Relaxed surfaces of Sm2Ru5Ga9 (I4/mmm)

Miller indices refer to the conventional cell with roughly a = 6.2 Å, c = 13.5 Å. A slab's termination, or an adsorbate's site, needn't be the most stable one. Unless it was free, the lattice is the bulk crystal's, which may come from another functional.

A (001) slab (18 Ga, 10 Ru and 4 Sm atoms), relaxed in RPBE with the first 11 atoms held:
32
Lattice="6.2577 0 0 0 6.2577 0 0 0 27.1206" pbc="T T F"
Ga 0 0 12.529
Sm 3.129 0 12.529
Sm 0 3.129 12.529
Ru 3.129 3.129 12.529
Ga 1.818 1.818 14.591
Ga 4.44 1.818 14.591
Ga 1.818 4.44 14.591
Ga 4.44 4.44 14.591
Ru 0 0 14.983
Ru 3.129 0 15.96
Ru 0 3.129 15.96
Ga 1.348 1.348 7.737
Ga 4.909 1.348 7.737
Ga 1.348 4.909 7.737
Ga 4.909 4.909 7.737
Ru 3.129 3.129 8.413
Ru 3.129 0 9.063
Ru 0 3.129 9.063
Ru 0 0 10.109
Ga 1.816 1.816 10.48
Ga 4.441 1.816 10.48
Ga 1.816 4.441 10.48
Ga 4.441 4.441 10.48
Ru 3.129 3.129 16.681
Ga 1.372 1.372 17.362
Ga 4.886 1.372 17.362
Ga 1.372 4.886 17.362
Ga 4.886 4.886 17.362
Ru 0 0 19.046
Ga 3.129 3.129 19.312
Sm 3.129 0 19.53
Sm 0 3.129 19.53

A (001) slab with CO added as an adsorbate (1 C, 18 Ga, 1 O, 10 Ru and 4 Sm atoms), relaxed in RPBE with the first 23 atoms held:
34
Lattice="6.2577 0 0 0 6.2577 0 0 0 27.1206" pbc="T T F"
Ga 1.348 1.348 6.487
Ga 4.909 1.348 6.487
Ga 1.348 4.909 6.487
Ga 4.909 4.909 6.487
Ru 3.129 3.129 7.163
Ru 3.129 0 7.813
Ru 0 3.129 7.813
Ru 0 0 8.859
Ga 1.816 1.816 9.23
Ga 4.441 1.816 9.23
Ga 1.816 4.441 9.23
Ga 4.441 4.441 9.23
Ga 0 0 11.279
Sm 3.129 0 11.279
Sm 0 3.129 11.279
Ru 3.129 3.129 11.279
Ga 1.818 1.818 13.341
Ga 4.44 1.818 13.341
Ga 1.818 4.44 13.341
Ga 4.44 4.44 13.341
Ru 0 0 13.733
Ru 3.129 0 14.71
Ru 0 3.129 14.71
Ru 3.147 3.129 15.404
Ga 4.895 1.335 16.106
Ga 1.37 1.366 16.142
Ga 1.37 4.891 16.142
Ga 4.895 4.923 16.106
Ru 6.207 0 18.001
Ga 2.971 3.129 17.961
Sm 6.12 3.129 18.285
Sm 3.089 0 18.428
C 5.454 0 19.685
O 4.607 0 20.571

A (001) slab with CO added as an adsorbate (1 C, 18 Ga, 1 O, 10 Ru and 4 Sm atoms), relaxed in RPBE with the first 23 atoms held:
34
Lattice="6.2577 0 0 0 6.2577 0 0 0 27.1206" pbc="T T F"
Ga 1.348 1.348 6.487
Ga 4.909 1.348 6.487
Ga 1.348 4.909 6.487
Ga 4.909 4.909 6.487
Ru 3.129 3.129 7.163
Ru 3.129 0 7.813
Ru 0 3.129 7.813
Ru 0 0 8.859
Ga 1.816 1.816 9.23
Ga 4.441 1.816 9.23
Ga 1.816 4.441 9.23
Ga 4.441 4.441 9.23
Ga 0 0 11.279
Sm 3.129 0 11.279
Sm 0 3.129 11.279
Ru 3.129 3.129 11.279
Ga 1.818 1.818 13.341
Ga 4.44 1.818 13.341
Ga 1.818 4.44 13.341
Ga 4.44 4.44 13.341
Ru 0 0 13.733
Ru 3.129 0 14.71
Ru 0 3.129 14.71
Ru 3.129 3.129 15.405
Ga 1.36 1.36 16.122
Ga 4.898 1.36 16.122
Ga 1.36 4.898 16.122
Ga 4.898 4.898 16.122
Ru 0 0 18.004
Ga 3.129 3.129 17.983
Sm 3.129 0 18.306
Sm 0 3.129 18.306
C 0 0 19.877
O 0 0 21.068

A (001) slab (18 Ga, 10 Ru and 4 Sm atoms), relaxed in r2SCAN with the first 11 atoms held:
32
Lattice="6.1564 0 0 0 6.1564 0 0 0 26.9331" pbc="T T F"
Ru 3.078 0 11.107
Ru 0 3.078 11.107
Ru 0 0 12.07
Ga 1.795 1.795 12.448
Ga 4.362 1.795 12.448
Ga 1.795 4.362 12.448
Ga 4.362 4.362 12.448
Ga 0 0 14.485
Sm 3.078 0 14.485
Sm 0 3.078 14.485
Ru 3.078 3.078 14.485
Sm 3.078 0 7.587
Sm 0 3.078 7.587
Ga 3.078 3.078 7.833
Ru 0 0 8.064
Ga 1.342 1.342 9.736
Ga 4.814 1.342 9.736
Ga 1.342 4.814 9.736
Ga 4.814 4.814 9.736
Ru 3.078 3.078 10.391
Ga 1.795 1.795 16.511
Ga 4.361 1.795 16.511
Ga 1.795 4.361 16.511
Ga 4.361 4.361 16.511
Ru 0 0 16.864
Ru 3.078 0 17.903
Ru 0 3.078 17.903
Ru 3.078 3.078 18.542
Ga 1.314 1.314 19.182
Ga 4.843 1.314 19.182
Ga 1.314 4.843 19.182
Ga 4.843 4.843 19.182

A (103) slab (54 Ga, 30 Ru and 12 Sm atoms), relaxed in r2SCAN:
96
Lattice="6.1564 0 0 0 22.8828 0 0 0 26.364" pbc="T T F"
Ga 3.078 3.318 7.616
Sm 0 2.383 7.832
Ga 1.282 5.272 8.347
Ga 4.874 5.272 8.347
Ga 1.722 16.786 8.487
Ga 4.435 16.786 8.487
Ga 1.302 20.711 8.607
Ga 4.854 20.711 8.607
Ga 1.795 9.135 8.658
Ga 4.362 9.135 8.658
Ru 3.078 6.946 8.812
Ru 0 18.507 8.785
Sm 3.078 0.172 9.353
Ru 3.078 18.979 9.4
Ru 0 0 9.546
Ru 0 7.496 9.489
Sm 0 11.376 9.524
Ru 3.078 11.361 9.634
Ru 0 15.465 9.918
Ru 3.078 4.016 9.979
Ga 1.789 13.679 10.149
Ga 4.368 13.679 10.149
Ru 3.078 15.885 10.404
Ga 1.299 2.278 10.468
Ga 4.857 2.278 10.468
Ru 0 4.474 10.508
Ga 1.298 17.787 10.845
Ga 4.858 17.787 10.845
Ga 1.791 6.32 10.853
Ga 4.365 6.32 10.853
Sm 0 20.42 11.316
Ga 3.078 20.487 11.278
Ga 0 8.968 11.386
Sm 3.078 8.999 11.411
Ga 1.308 0.178 11.906
Ga 4.848 0.178 11.906
Ga 1.8 11.689 11.935
Ga 4.356 11.689 11.935
Ga 1.294 15.627 12.244
Ga 4.862 15.627 12.244
Ru 3.078 1.989 12.329
Ru 0 13.416 12.285
Ga 1.778 4.238 12.374
Ga 4.378 4.238 12.374
Ru 0 2.553 13.062
Ru 3.078 13.982 13.051
Ru 0 17.932 13.145
Sm 0 6.496 13.194
Ru 3.078 6.454 13.219
Sm 3.078 17.89 13.17
Ru 0 10.404 13.313
Ru 3.078 21.833 13.302
Ga 1.3 20.148 13.99
Ga 4.856 20.148 13.99
Ru 0 22.397 14.035
Ga 1.784 8.759 14.12
Ga 4.372 8.759 14.12
Ru 3.078 10.97 14.079
Ga 1.278 12.697 14.429
Ga 4.879 12.697 14.429
Ga 1.77 1.326 14.458
Ga 4.386 1.326 14.458
Sm 3.078 3.967 15.048
Sm 0 15.388 14.953
Ga 3.078 15.418 14.977
Ga 0 3.899 15.086
Ga 1.78 6.599 15.519
Ga 4.376 6.599 15.519
Ga 1.287 18.067 15.511
Ga 4.869 18.067 15.511
Ru 3.078 19.912 15.856
Ga 1.779 22.108 15.896
Ga 4.377 22.108 15.896
Ru 0 8.501 15.96
Ga 1.289 10.708 16.215
Ga 4.867 10.708 16.215
Ru 3.078 8.922 16.446
Ru 0 20.37 16.385
Ru 0 13.025 16.73
Ru 3.078 1.504 16.818
Sm 3.078 13.01 16.84
Ru 3.078 16.89 16.875
Sm 0 1.332 17.011
Ru 0 5.407 16.963
Ru 3.078 5.879 17.579
Ru 0 17.44 17.552
Ga 1.284 15.251 17.706
Ga 4.873 15.251 17.706
Ga 1.776 3.675 17.756
Ga 4.38 3.675 17.756
Ga 1.356 7.6 17.877
Ga 4.8 7.6 17.877
Ga 1.796 19.114 18.017
Ga 4.36 19.114 18.017
Sm 3.078 22.003 18.532
Ga 0 21.068 18.748

A (112) slab (27 Ga, 15 Ru and 6 Sm atoms), relaxed in r2SCAN:
48
Lattice="8.0361 0 0 0 8.7065 0 0 0 26.4375" pbc="T T F"
Sm 1.199 6.527 7.979
Ga 6.281 6.836 8.376
Ga 6.562 1.916 8.486
Ga 3.422 4.306 8.614
Ru 6.015 4.375 8.624
Ga 2.829 0.096 9.057
Ga 0.217 4.019 9.319
Ru 0.014 8.682 9.491
Ru 4.116 2.187 9.645
Ru 4.003 6.546 9.563
Ga 5.372 8.704 9.879
Ga 1.672 1.881 10.467
Ga 1.816 6.969 10.723
Ga 4.896 4.389 10.757
Ru 2.025 4.386 10.906
Sm 6.982 6.424 11.22
Sm 6.816 2.195 11.435
Ru 3.641 0.012 11.921
Ga 0.761 0.041 12.15
Ga 3.899 2.523 12.108
Ga 4.027 6.254 12.177
Ga 0.353 4.364 12.81
Ru 1.66 2.164 13.219
Ru 5.678 4.382 13.219
Ru 1.66 6.562 13.219
Ga 5.678 8.586 13.219
Ga 2.967 4.364 13.627
Ga 2.559 0.041 14.288
Ga 7.456 2.523 14.33
Ga 7.329 6.254 14.26
Ru 7.714 0.012 14.516
Sm 4.54 2.195 15.002
Sm 4.374 6.424 15.217
Ru 1.295 4.386 15.532
Ga 6.46 4.389 15.68
Ga 1.504 6.969 15.714
Ga 1.648 1.881 15.97
Ga 5.984 8.704 16.559
Ru 7.24 2.187 16.793
Ru 7.353 6.546 16.875
Ru 3.306 8.682 16.946
Ga 3.103 4.019 17.119
Ga 0.49 0.096 17.381
Ga 7.934 4.306 17.824
Ru 5.341 4.375 17.814
Ga 4.794 1.916 17.951
Ga 5.075 6.836 18.062
Sm 2.121 6.527 18.458

A (110) slab (27 Ga, 15 Ru and 6 Sm atoms), relaxed in r2SCAN with the first 16 atoms held:
48
Lattice="8.0361 0 0 -3.3197 7.3183 0 0 0 26.7046" pbc="T T F"
Ga 0 0 12.083
Ga 3.087 1.03 12.083
Ru 6.006 1.308 12.083
Ga -0.337 3.237 12.083
Ru 2.358 3.659 12.083
Ga 5.053 4.082 12.083
Ru -1.29 6.01 12.083
Ga 1.63 6.288 12.083
Ga 4.07 2.556 13.898
Ga 0.646 4.762 13.898
Ru 4.018 0 14.26
Sm 1.179 1.83 14.26
Ru -1.66 3.659 14.26
Sm 3.537 5.489 14.26
Ga 6.324 1.103 14.621
Ga -1.608 6.215 14.621
Ga 2.358 3.659 7.289
Ga 2.727 0.423 7.564
Ga -0.741 2.659 7.564
Ga 5.458 4.66 7.564
Ga 1.989 6.895 7.564
Ru 0 0 7.828
Ru 4.356 2.371 7.936
Ru 0.36 4.947 7.936
Ga 6.282 1.13 9.455
Ga -1.566 6.188 9.455
Sm 1.206 1.871 9.776
Sm 3.51 5.447 9.776
Ru 4.018 0 9.959
Ru -1.66 3.659 9.959
Ga 4.075 2.553 10.323
Ga 0.641 4.766 10.323
Ga 2.69 0.412 16.449
Ru 4.387 2.352 16.381
Ga -0.736 2.621 16.449
Ga 2.358 3.659 16.418
Ga 5.452 4.698 16.449
Ru 0.33 4.966 16.381
Ga 2.026 6.906 16.449
Ru 0 0 16.528
Ga 6.319 1.107 18.401
Ga -1.602 6.211 18.401
Ru 4.018 0 18.483
Ru -1.66 3.659 18.483
Sm 1.245 1.932 18.617
Sm 3.471 5.386 18.617
Ga 4.288 2.416 19.146
Ga 0.428 4.903 19.146

A (101) slab (36 Ga, 20 Ru and 8 Sm atoms), relaxed in r2SCAN:
64
Lattice="6.1564 0 0 0 14.8463 0 0 0 26.6643" pbc="T T F"
Ga 1.205 2.769 7.609
Ga 4.952 2.769 7.609
Sm 3.078 0.129 7.747
Ru 0 14.842 7.911
Ga 1.294 12.504 8.079
Ga 4.863 12.504 8.079
Ru 3.078 2.897 9.147
Ru 0 10.67 9.295
Ru 3.078 11.464 9.638
Ru 0 3.891 9.692
Ga 1.815 8.965 9.661
Ga 4.341 8.965 9.661
Ga 1.259 1.295 9.815
Ga 4.897 1.295 9.815
Ga 0 6.268 10.143
Sm 3.078 6.049 10.281
Sm 0 13.506 10.588
Ga 3.078 13.614 10.605
Ga 1.808 3.554 11.3
Ga 4.348 3.554 11.3
Ga 1.286 10.954 11.438
Ga 4.871 10.954 11.438
Ru 0 8.355 11.453
Ru 3.078 0.94 11.588
Ru 0 1.761 11.987
Ru 3.078 9.267 11.991
Ga 1.79 7.254 12.856
Ga 4.367 7.254 12.856
Ga 1.291 14.651 13.027
Ga 4.866 14.651 13.027
Sm 0 4.918 13.202
Ru 3.078 4.9 13.237
Ru 0 12.264 13.427
Sm 3.078 12.246 13.462
Ga 1.787 2.512 13.638
Ga 4.369 2.512 13.638
Ga 1.289 9.909 13.809
Ga 4.868 9.909 13.809
Ru 3.078 0.557 14.677
Ru 0 7.897 14.673
Ru 0 1.377 15.076
Ga 1.792 6.209 15.227
Ga 4.364 6.209 15.227
Ru 3.078 8.808 15.211
Ga 1.27 13.609 15.364
Ga 4.887 13.609 15.364
Ga 0 3.55 16.059
Sm 3.078 3.657 16.077
Sm 0 11.114 16.383
Ga 3.078 10.896 16.521
Ga 1.819 1.022 16.85
Ga 4.337 1.022 16.85
Ru 0 5.699 17.026
Ga 1.263 8.198 17.003
Ga 4.893 8.198 17.003
Ru 3.078 13.273 16.972
Ru 3.078 6.494 17.37
Ru 0 14.266 17.517
Ga 1.785 4.66 18.585
Ga 4.372 4.66 18.585
Ru 3.078 2.321 18.753
Sm 0 2.189 18.917
Ga 1.873 14.394 19.055
Ga 4.283 14.394 19.055

A (114) slab (36 Ga, 20 Ru and 8 Sm atoms), relaxed in r2SCAN with the first 26 atoms held:
64
Lattice="8.7065 0 0 4.3532 11.0195 0 0 0 26.1339" pbc="T T F"
Ru 8.706 2.66 11.159
Ga 2.538 2.892 11.458
Ga 6.168 2.892 11.458
Ru 2.177 0.351 11.733
Ru 6.53 0.351 11.733
Sm 6.53 5.86 11.733
Sm 10.883 5.86 11.733
Ga 6.891 8.829 12.008
Ga 10.522 8.829 12.008
Ru 4.353 9.06 12.307
Ga 4.353 1.458 12.57
Ga 8.706 0.887 13.014
Ru 4.353 4.141 13.067
Ga 8.706 4.141 13.067
Ga 8.706 7.394 13.12
Ga 4.353 6.823 13.563
Ru 8.706 10.24 13.827
Ga 6.168 10.472 14.126
Ga 11.245 10.472 14.126
Sm 2.177 2.421 14.401
Sm 6.53 2.421 14.401
Ru 6.53 7.931 14.401
Ru 10.883 7.931 14.401
Ga 2.538 5.389 14.676
Ga 6.168 5.389 14.676
Ru 8.706 5.621 14.975
Ru 8.706 0.352 8.048
Ga 4.353 3.465 8.043
Ga 8.706 2.897 8.255
Ru 4.353 5.98 8.748
Ga 6.833 6.351 8.76
Ga 10.58 6.351 8.76
Sm 6.443 9.309 9.042
Sm 10.97 9.309 9.042
Ru 2.182 3.83 9.152
Ru 6.525 3.83 9.152
Ga 1.938 1.327 9.254
Ga 6.769 1.327 9.254
Ru 4.353 1.611 9.856
Ga 8.706 4.971 9.861
Ru 8.706 7.635 10.312
Ga 4.353 7.625 10.396
Ga 4.353 4.32 10.497
Ga 4.353 10.968 10.484
Ga 8.706 10.285 10.778
Ga 4.353 9.026 15.254
Ga 4.353 3.946 15.642
Ga 8.706 8.378 15.722
Ga 4.353 0.604 15.78
Ru 8.706 0.697 15.832
Ga 8.706 3.321 16.209
Ru 4.353 6.672 16.284
Ga 6.865 6.984 16.884
Ga 10.547 6.984 16.884
Ru 2.177 4.511 16.997
Ru 6.529 4.511 16.997
Sm 6.466 10.092 17.1
Sm 10.947 10.092 17.1
Ga 1.881 2.007 17.408
Ga 6.826 2.007 17.408
Ru 4.353 2.3 17.385
Ga 8.706 5.224 17.962
Ga 4.353 4.782 18.126
Ga 4.353 8.133 18.145

A (111) slab (45 Ga, 25 Ru and 10 Sm atoms), relaxed in r2SCAN with the first 32 atoms held:
80
Lattice="8.7065 0 0 -4.3532 14.1937 0 0 0 26.5593" pbc="T T F"
Ga 2.538 4.491 11.249
Ga 6.168 4.491 11.249
Ga 0 11.477 11.593
Ga 0 6.429 11.873
Ru 4.353 6.429 11.873
Sm -2.177 13.526 11.873
Sm 2.177 13.526 11.873
Ga 0 1.382 12.154
Ga -2.538 8.368 12.498
Ga 2.538 8.368 12.498
Ru 0 8.728 12.614
Ga 4.353 1.16 12.842
Ru 2.177 2.547 12.909
Ru 6.53 2.547 12.909
Ga 4.353 3.934 12.976
Ru 4.353 10.56 13.204
Ga -1.815 10.92 13.321
Ga 1.815 10.92 13.321
Ga 0 3.712 13.665
Sm 2.177 5.762 13.945
Sm 6.53 5.762 13.945
Ru 0 12.859 13.945
Ga 4.353 12.859 13.945
Ga 4.353 7.811 14.226
Ga 2.538 0.603 14.57
Ga 6.168 0.603 14.57
Ru 0 0.964 14.686
Ga 0 7.589 14.914
Ru -2.177 8.976 14.981
Ru 2.177 8.976 14.981
Ga 0 10.363 15.048
Ru 4.353 2.796 15.276
Sm 2.204 0.729 7.85
Sm 6.502 0.729 7.85
Ga 4.353 2.865 7.961
Ga 0 2.618 8.493
Ga 0 5.151 8.686
Ru 2.169 3.837 8.907
Ru 6.537 3.837 8.907
Ga -2.477 12.235 9.128
Ga 2.477 12.235 9.128
Ga 4.353 5.047 9.301
Ru 0 12.036 9.295
Ru 4.353 14.149 9.67
Ga 4.353 0.14 9.785
Sm -2.118 7.106 9.832
Sm 2.118 7.106 9.832
Ga 0 9.415 9.939
Ga 1.783 1.963 10.453
Ga 6.924 1.963 10.453
Ru 4.353 2.379 10.642
Ga 4.353 9.057 10.642
Ga 4.353 11.678 10.818
Ru -2.165 10.325 10.85
Ru 2.165 10.325 10.85
Ru 0 4.111 11.187
Ga 1.868 3.248 15.592
Ga 6.838 3.248 15.592
Ga 4.353 10.02 15.786
Ru 0 5.161 15.995
Sm -2.185 12.097 16.064
Sm 2.185 12.097 16.064
Ga 0 14.112 16.146
Ga 4.353 5.028 16.384
Ru 4.353 7.447 16.593
Ga -1.832 6.917 16.798
Ga 1.832 6.917 16.798
Ru 2.156 1.093 16.981
Ru 6.551 1.093 16.981
Ru 0 9.08 17.119
Ga 4.353 13.969 17.137
Ga 0 2.46 17.155
Ga -2.525 9.41 17.613
Ga 2.525 9.41 17.613
Ga 4.353 1.948 17.751
Ru 4.353 11.386 17.98
Ga 0 11.157 18.372
Ru 0 13.608 18.466
Ga -2.427 13.192 18.73
Ga 2.427 13.192 18.73

A (102) slab (45 Ga, 25 Ru and 10 Sm atoms), relaxed in r2SCAN:
80
Lattice="6.1564 0 0 0 18.2789 0 0 0 25.8568" pbc="T T F"
Ga 1.788 0.548 7.915
Ga 4.368 0.548 7.915
Ga 3.078 13.122 7.878
Ga 1.244 9.068 8.068
Ga 4.913 9.068 8.068
Ru 0 6.837 8.265
Ga 1.274 15.03 8.346
Ga 4.883 15.03 8.346
Sm 0 2.889 8.42
Sm 0 12.146 8.372
Ru 3.078 2.882 8.535
Ru 3.078 7.465 8.53
Ru 3.078 16.73 8.524
Ga 1.818 5.237 8.666
Ga 4.338 5.237 8.666
Ru 0 17.396 9.084
Ru 3.078 14.004 10.19
Ga 1.32 7.629 10.309
Ga 4.837 7.629 10.309
Sm 3.078 10.125 10.304
Ru 0 10.047 10.544
Sm 3.078 0.897 10.64
Ru 0 14.585 10.63
Ga 1.789 16.445 10.638
Ga 4.368 16.445 10.638
Ga 0 0.878 10.707
Ga 1.795 3.64 10.75
Ga 4.361 3.64 10.75
Ru 0 5.412 10.813
Ga 1.289 12.419 11.028
Ga 4.868 12.419 11.028
Ru 3.078 6.074 11.371
Ru 0 2.656 12.341
Ga 1.784 14.695 12.524
Ga 4.373 14.695 12.524
Ga 1.311 10.606 12.845
Ga 4.845 10.606 12.845
Sm 0 7.911 12.928
Ga 3.078 7.911 12.928
Ru 3.078 12.48 12.886
Sm 0 17.051 12.928
Ru 3.078 17.051 12.928
Ru 3.078 3.343 12.97
Ga 1.311 5.217 13.012
Ga 4.845 5.217 13.012
Ga 1.784 1.128 13.333
Ga 4.373 1.128 13.333
Ru 0 13.167 13.516
Ru 3.078 9.749 14.486
Ga 1.289 3.404 14.829
Ga 4.868 3.404 14.829
Ru 0 10.411 15.044
Ga 1.795 12.182 15.106
Ga 4.361 12.182 15.106
Ga 0 14.945 15.15
Ru 0 1.238 15.227
Sm 3.078 14.926 15.217
Ga 1.789 17.656 15.218
Ga 4.368 17.656 15.218
Ru 0 5.775 15.312
Ga 1.32 8.193 15.547
Ga 4.837 8.193 15.547
Sm 3.078 5.698 15.553
Ru 3.078 1.819 15.667
Ru 0 16.705 16.773
Ga 1.818 10.586 17.191
Ga 4.338 10.586 17.191
Ru 3.078 8.358 17.327
Ru 3.078 12.94 17.322
Ru 3.078 17.372 17.333
Sm 0 12.934 17.437
Ga 1.274 0.793 17.511
Ga 4.883 0.793 17.511
Sm 0 3.677 17.485
Ru 0 8.986 17.591
Ga 1.244 6.755 17.789
Ga 4.913 6.755 17.789
Ga 1.788 15.274 17.942
Ga 4.368 15.274 17.942
Ga 3.078 2.701 17.979

A (001) slab (36 Ga, 20 Ru and 8 Sm atoms), relaxed in r2SCAN:
64
Lattice="6.1564 0 0 0 12.3128 0 0 0 28.9697" pbc="T T F"
Sm 0 9.473 7.722
Sm 3.078 11.97 7.708
Ga 3.078 8.85 7.904
Ru 0 12.222 8.106
Ga 1.369 1.454 9.597
Ga 4.787 1.454 9.597
Ga 1.342 7.473 9.621
Ga 4.815 7.473 9.621
Ga 1.338 4.859 9.82
Ga 4.818 4.859 9.82
Ga 1.301 11.041 9.913
Ga 4.855 11.041 9.913
Ru 3.078 3.109 10.438
Ru 3.078 9.258 10.393
Ru 0 3.104 11.04
Ru 3.078 0.021 11.139
Ru 3.078 6.195 11.07
Ru 0 9.187 11.121
Ru 0 0.016 12.065
Ru 0 6.154 12.072
Ga 1.786 1.816 12.414
Ga 4.371 1.816 12.414
Ga 1.797 7.949 12.431
Ga 4.359 7.949 12.431
Ga 1.786 4.379 12.48
Ga 4.37 4.379 12.48
Ga 1.784 10.531 12.504
Ga 4.373 10.531 12.504
Sm 3.078 0.069 14.485
Sm 0 3.033 14.485
Ru 3.078 3.113 14.485
Ga 0 6.112 14.485
Sm 3.078 6.189 14.485
Sm 0 9.167 14.485
Ru 3.078 9.242 14.485
Ga 0 12.273 14.485
Ga 1.786 4.379 16.489
Ga 4.37 4.379 16.489
Ga 1.797 7.949 16.538
Ga 4.359 7.949 16.538
Ga 1.784 10.531 16.465
Ga 4.373 10.531 16.465
Ga 1.786 1.816 16.556
Ga 4.371 1.816 16.556
Ru 0 0.016 16.904
Ru 0 6.154 16.898
Ru 3.078 0.021 17.831
Ru 0 9.187 17.849
Ru 0 3.104 17.929
Ru 3.078 6.195 17.9
Ru 3.078 3.109 18.532
Ru 3.078 9.258 18.576
Ga 1.338 4.859 19.15
Ga 4.818 4.859 19.15
Ga 1.301 11.041 19.056
Ga 4.855 11.041 19.056
Ga 1.342 7.473 19.349
Ga 4.815 7.473 19.349
Ga 1.369 1.454 19.373
Ga 4.787 1.454 19.373
Ru 0 12.222 20.864
Ga 3.078 8.85 21.066
Sm 0 9.473 21.248
Sm 3.078 11.97 21.262
